Relaxed structures from a DFT study of perovskite LaScO3; (001) film at +3% biaxial strain

They can include metastable forms, forms that only their symmetry keeps from distorting, and reference structures, such as a clean host or a free molecule. Many lattices were held, and may come from another functional. Learned potentials proposed many of the starting structures, and made any amorphous part.

A crystal, started in the perovskite structure (LaScO3), relaxed in PBEsol while clamped as a (001) film:
{"group": "P2_1/m", "cell": {"a": 5.647, "b": 8.296, "c": 5.798, "beta": 92.89}, "sites": [["La", "2e", 0.0111, 0.25, 0.9525], ["La", "2e", 0.481, 0.25, 0.4562], ["O", "2e", 0.1024, 0.75, 0.4666], ["O", "2e", 0.3987, 0.75, 0.962], ["O", "4f", 0.2058, 0.054, 0.2058], ["O", "4f", 0.295, 0.0592, 0.7051], ["Sc", "2b", 0.5, 0, 0], ["Sc", "2c", 0, 0, 0.5]]}

A crystal, started in the perovskite structure (LaScO3), relaxed in r2SCAN+rVV10 while clamped as a (001) film:
{"group": "P2_1/m", "cell": {"a": 5.676, "b": 8.325, "c": 5.812, "beta": 92.88}, "sites": [["La", "2e", 0.0097, 0.25, 0.9549], ["La", "2e", 0.483, 0.25, 0.4586], ["O", "2e", 0.0992, 0.75, 0.469], ["O", "2e", 0.4018, 0.75, 0.9646], ["O", "4f", 0.2052, 0.0519, 0.2053], ["O", "4f", 0.2958, 0.0568, 0.7045], ["Sc", "2b", 0.5, 0, 0], ["Sc", "2c", 0, 0, 0.5]]}

A crystal, started in the perovskite structure (LaScO3), relaxed in LDA while clamped as a (001) film:
{"group": "P2_1/m", "cell": {"a": 5.603, "b": 8.225, "c": 5.746, "beta": 92.89}, "sites": [["La", "2e", 0.0108, 0.25, 0.9524], ["La", "2e", 0.4817, 0.25, 0.4564], ["O", "2e", 0.1001, 0.75, 0.4689], ["O", "2e", 0.4008, 0.75, 0.9629], ["O", "4f", 0.2058, 0.0524, 0.2058], ["O", "4f", 0.295, 0.0588, 0.7052], ["Sc", "2b", 0.5, 0, 0], ["Sc", "2c", 0, 0, 0.5]]}
